Relaxed point defects in CdZnS2 (P-4m2)

Each is one defect in a periodic cell, named by the atoms that it adds and removes. Nearby atoms may have rearranged, and its site needn't be the most stable one. Unless it was free, the lattice is the bulk crystal's, which may come from another functional.

Sb in place of one S atom (Cd12S23SbZn12, charge +1), loosely relaxed in r2SCAN:
48
Lattice="-3.9553 -7.9106 -5.7039 3.9553 -7.9106 5.7039 -7.9106 3.9553 5.7039" pbc="T T T"
Sb -3.95 -6.441 -3.966
Zn -1.98 -9.699 -2.771
Zn -6.163 -5.987 -2.69
S -2.073 -11.817 -1.706
S -2.002 -3.947 -1.555
S -5.972 -3.959 -1.535
S -6.069 -7.904 -1.351
S -1.846 -7.888 -1.331
Cd -3.962 -7.852 0.035
Cd -3.992 -3.957 0.03
Cd -7.914 -3.916 0.085
Cd -8.016 -7.894 0.21
S -0.032 -10.21 1.504
S -3.912 -9.886 1.52
S -0.053 -5.888 1.532
S -3.984 -5.9 1.62
S -3.899 -1.966 1.593
S -7.777 -1.935 1.637
S -0.002 -1.196 1.646
S -7.943 -5.863 1.671
Zn -5.844 -9.862 2.792
Zn -1.982 -9.945 2.829
Zn 1.91 -5.902 2.774
Zn -5.94 -5.901 2.904
Zn -2.008 -5.903 2.855
Zn -5.829 -1.972 2.909
Zn -1.984 -1.815 2.918
Zn -9.637 -2.041 3.008
S 1.747 -7.969 3.904
S -5.759 -11.886 3.998
S -5.899 -7.928 4.109
S -1.974 -7.931 4.056
S -1.925 -3.88 4.059
S -5.901 -3.942 4.191
S -5.892 0.049 4.163
Cd -7.977 -8.167 5.483
Cd -7.908 -0.11 5.571
Cd -3.92 -7.932 5.679
Cd -0.047 -7.947 5.696
Cd -0.001 -3.96 5.692
Cd -3.867 -3.933 5.682
Cd -7.772 -4.104 5.885
S -0.044 -5.957 7.23
S -3.966 -5.94 7.242
S -3.95 -2.029 7.354
Zn -5.968 -6.045 8.43
Zn -1.99 -5.966 8.479
Cd -4.009 -3.84 10.704

Sb in place of one S atom (Cd12S23SbZn12, charge +3), loosely relaxed in r2SCAN:
48
Lattice="-3.9553 -7.9106 -5.7039 3.9553 -7.9106 5.7039 -7.9106 3.9553 5.7039" pbc="T T T"
Sb -4.077 -7.004 -3.743
Zn -6.646 -5.678 -2.595
S -5.636 -7.665 -1.862
S -2.033 -11.949 -1.64
S -1.998 -4.068 -1.573
S -5.969 -3.854 -1.515
S -1.76 -8.095 -1.294
Cd -3.969 -11.765 -0.044
Cd -3.947 -3.965 0.027
Cd -3.838 -7.867 0.096
Cd -7.912 -3.895 0.138
S -0.07 -10.066 1.621
S -3.986 -9.874 1.569
S -7.819 -5.911 1.64
S -3.934 -5.897 1.601
S -0.008 -5.809 1.564
S -3.934 -1.957 1.564
S 0.156 -1.628 1.621
S -7.868 -1.954 1.695
Zn -1.979 -1.983 2.762
Zn -5.908 -9.874 2.857
Zn -2.06 -9.816 2.86
Zn -5.837 -5.939 2.917
Zn -1.977 -5.874 2.863
Zn -5.859 -2.02 2.898
Zn -9.738 -5.952 2.967
Zn -9.68 -2.215 3.115
S 1.686 -8.018 3.884
S -5.844 -11.862 4.133
S -2.018 -7.859 4.102
S -1.946 -3.863 4.075
S -5.804 0.04 4.107
S -5.869 -7.944 4.157
S -5.894 -3.969 4.175
Cd -7.939 -7.631 5.42
Cd -7.856 -0.078 5.539
Cd -0.074 -7.941 5.687
Cd -3.887 -3.987 5.673
Cd -3.914 -7.936 5.759
Cd -4.157 0.002 5.942
Cd -7.687 -3.99 5.951
S -0.181 -5.889 7.152
S -3.999 -5.937 7.285
S -3.912 -2.041 7.3
Zn -5.975 -6.131 8.466
Zn -2.057 -5.905 8.517
Zn -5.936 -2.018 8.468
Cd -4.133 -4.141 10.73

Sb in place of one S atom (Cd12S23SbZn12, charge +2, atomic moments summing to 0.5 μB), relaxed in r2SCAN:
48
Lattice="-3.9553 -7.9106 -5.7039 3.9553 -7.9106 5.7039 -7.9106 3.9553 5.7039" pbc="T T T"
Sb -3.949 -6.574 -3.94
Zn -1.94 -9.744 -2.759
Zn -6.341 -5.917 -2.65
S -2.094 -11.847 -1.706
S -5.942 -3.953 -1.548
S -1.99 -3.97 -1.546
S -5.982 -7.852 -1.444
S -1.821 -7.946 -1.307
Cd -3.966 -3.972 0.047
Cd -3.925 -7.862 0.065
Cd -7.886 -3.929 0.102
Cd -7.957 -7.886 0.162
S -3.944 -9.889 1.55
S -0.036 -10.158 1.568
S -3.984 -5.909 1.629
S -0.044 -5.889 1.558
S -3.92 -1.964 1.578
S -7.82 -1.95 1.648
S -7.918 -5.889 1.665
S 0.029 -1.246 1.676
Zn -5.886 -9.87 2.813
Zn -2.011 -9.909 2.842
Zn -5.929 -5.914 2.918
Zn -2.011 -5.9 2.861
Zn -5.847 -1.99 2.896
Zn -2.01 -1.842 2.885
Zn -9.641 -2.082 3.08
S 1.729 -7.975 3.886
S -5.771 -11.881 4.045
S -1.934 -3.868 4.046
S -5.906 -7.948 4.144
S -1.995 -7.918 4.073
S -5.849 0.038 4.141
S -5.902 -3.948 4.186
Cd -8.004 -7.896 5.447
Cd -7.864 -0.197 5.531
Cd -0.058 -7.957 5.682
Cd -3.918 -7.934 5.708
Cd -3.87 -3.942 5.667
Cd -0.027 -3.921 5.681
Cd -7.739 -4.078 5.91
S -3.96 -5.932 7.247
S -0.078 -5.941 7.194
S -3.935 -2.017 7.312
Zn -5.942 -6.07 8.441
Zn -2.005 -5.958 8.494
Zn -5.963 -1.959 8.453
Cd -4.047 -4.053 10.683

Sb in place of one S atom (Cd24S47SbZn24, charge -1), relaxed in r2SCAN:
96
Lattice="0 7.9106 11.4078 7.9106 -11.8659 0 7.9106 11.8659 0" pbc="T T T"
Cd 11.864 -3.951 0.009
Cd 3.949 -3.947 0.011
Cd 7.905 -3.907 0.013
Cd 3.91 0.022 0.016
Cd 7.904 0.021 0.007
Cd 11.895 0.015 0.012
Cd 3.921 3.944 0.013
Cd 11.897 3.944 0.009
Sb 7.912 -9.89 1.579
S 7.896 -5.848 1.588
S 3.958 -1.97 1.585
S 11.859 -1.972 1.584
S 7.907 -1.935 1.595
S 4.055 1.983 1.595
S 7.912 1.989 1.582
S 11.767 1.982 1.588
S 3.939 5.935 1.584
S 7.897 5.902 1.58
S 11.855 5.935 1.577
S 7.911 9.805 1.598
Zn 9.875 5.931 2.849
Zn 5.928 -5.916 2.855
Zn 9.859 -5.92 2.858
Zn 5.93 -1.964 2.867
Zn 9.887 -1.962 2.865
Zn 2.12 1.978 2.928
Zn 5.98 1.978 2.876
Zn 9.847 1.982 2.87
Zn 13.699 1.981 2.921
Zn 5.918 5.932 2.853
Zn 5.937 9.887 2.859
Zn 9.884 9.887 2.86
S 5.924 -3.933 4.147
S 9.883 -3.933 4.144
S 5.951 3.96 4.136
S 9.859 3.962 4.135
S 5.924 7.898 4.136
S 9.883 7.895 4.135
S 2.043 -0.049 4.194
S 5.953 0.005 4.16
S 9.873 0.007 4.155
S 13.784 -0.046 4.186
S 2.031 4.012 4.179
S 13.782 4.012 4.174
Cd 7.904 -7.925 5.66
Cd 7.904 -3.962 5.72
Cd 7.916 -0.008 5.749
Cd 3.992 3.99 5.726
Cd 7.908 3.98 5.73
Cd 11.821 3.986 5.725
Cd 3.95 7.916 5.709
Cd 7.905 7.925 5.707
Cd 11.856 7.914 5.71
Cd 7.912 11.88 5.668
Cd 3.995 -0.025 5.762
Cd 11.834 -0.025 5.757
S 7.9 -5.958 7.274
S 7.903 -1.991 7.307
S 3.941 1.999 7.272
S 7.91 2 7.292
S 11.875 1.997 7.273
S 3.983 5.946 7.294
S 11.815 5.944 7.293
S 7.895 5.959 7.304
S 3.945 9.868 7.312
S 7.905 9.901 7.281
S 11.862 9.864 7.312
S 7.908 13.843 7.276
Zn 5.908 2.01 8.54
Zn 9.91 2.01 8.544
Zn 1.987 5.902 8.528
Zn 13.814 5.908 8.526
Zn 5.926 -1.986 8.586
Zn 9.88 -1.986 8.587
Zn 5.928 5.959 8.59
Zn 9.862 5.96 8.583
Zn 5.934 9.896 8.56
Zn 9.874 9.894 8.562
Zn 5.936 13.837 8.555
Zn 9.882 13.837 8.554
S 5.89 0.045 9.769
S 9.926 0.044 9.772
S 1.978 3.942 9.831
S 13.833 3.945 9.827
S 5.927 3.974 9.841
S 9.884 3.977 9.84
S 2.007 7.857 9.778
S 13.802 7.859 9.781
S 5.919 11.868 9.837
S 9.895 11.868 9.837
S 5.923 7.931 9.858
S 9.884 7.929 9.857
Cd 7.905 0.088 11.323
Cd 7.904 19.685 11.331
Cd 7.909 11.857 11.394
Cd 7.906 15.788 11.406

Sb in place of one S atom (Cd24S47SbZn24, atomic moments summing to 0.6 μB), relaxed in r2SCAN:
96
Lattice="0 7.9106 11.4078 7.9106 -11.8659 0 7.9106 11.8659 0" pbc="T T T"
Cd 7.907 -3.982 0.037
Cd 3.949 -3.939 0.008
Cd 11.862 -3.948 0.006
Cd 3.951 0.019 0.029
Cd 7.9 -0.002 0.02
Cd 11.851 0.012 0.023
Cd 11.855 3.949 0.013
Cd 3.956 3.952 0.022
Cd 7.904 7.961 0.018
S 7.893 -6.01 1.563
S 3.954 -1.969 1.59
S 7.907 -1.985 1.587
S 11.86 -1.972 1.586
S 4.051 1.986 1.603
S 7.909 1.991 1.572
S 11.769 1.986 1.596
S 3.946 5.939 1.581
S 11.853 5.938 1.571
S 7.9 5.957 1.561
S 7.906 9.971 1.571
Sb 7.91 -9.882 1.661
Zn 9.876 -5.945 2.848
Zn 5.931 5.944 2.846
Zn 9.875 5.941 2.841
Zn 5.907 -5.947 2.856
Zn 5.932 -1.972 2.866
Zn 9.884 -1.972 2.864
Zn 5.988 1.983 2.88
Zn 9.837 1.986 2.869
Zn 5.924 9.909 2.863
Zn 9.89 9.909 2.865
Zn 2.171 1.981 2.983
Zn 13.646 1.974 2.976
S 5.928 -3.96 4.124
S 9.877 -3.96 4.121
S 5.95 0.002 4.149
S 9.874 0.005 4.142
S 5.953 3.971 4.13
S 9.858 3.971 4.127
S 5.937 7.918 4.115
S 9.868 7.915 4.113
S 2.034 -0.033 4.205
S 13.783 -0.035 4.205
S 2.031 4.005 4.197
S 13.78 3.994 4.194
Cd 7.904 -3.966 5.701
Cd 7.917 0.003 5.732
Cd 15.815 3.948 5.689
Cd 4.01 3.997 5.737
Cd 7.909 3.981 5.728
Cd 11.801 3.984 5.735
Cd 3.955 7.908 5.681
Cd 7.904 7.922 5.708
Cd 11.849 7.909 5.682
Cd 7.91 11.886 5.699
Cd 4.005 -0.011 5.762
Cd 11.817 -0.012 5.761
S 7.902 -5.938 7.281
S 7.904 -1.989 7.286
S 3.94 2.003 7.279
S 7.908 1.994 7.293
S 11.871 1.999 7.284
S 3.987 5.96 7.295
S 7.896 5.954 7.298
S 11.815 5.955 7.288
S 3.961 9.862 7.284
S 7.901 9.898 7.278
S 11.844 9.861 7.286
S 7.906 13.853 7.289
Zn 5.913 -1.988 8.53
Zn 9.895 -1.987 8.531
Zn 5.908 2.02 8.536
Zn 9.903 2.018 8.543
Zn 1.994 5.907 8.525
Zn 13.809 5.906 8.517
Zn 5.939 5.95 8.595
Zn 9.858 5.953 8.582
Zn 5.936 9.896 8.561
Zn 9.865 9.889 8.56
Zn 5.935 13.85 8.565
Zn 9.881 13.851 8.565
S 5.853 0.021 9.756
S 9.958 0.021 9.761
S 1.971 3.964 9.842
S 13.838 3.966 9.838
S 2.041 7.887 9.775
S 13.762 7.883 9.772
S 5.924 11.873 9.832
S 9.883 11.87 9.829
S 5.937 3.963 9.853
S 9.874 3.969 9.85
S 5.931 7.928 9.854
S 9.872 7.924 9.852
Cd 7.897 -3.99 11.189
Cd 7.903 0.034 11.179
Cd 7.906 11.882 11.404
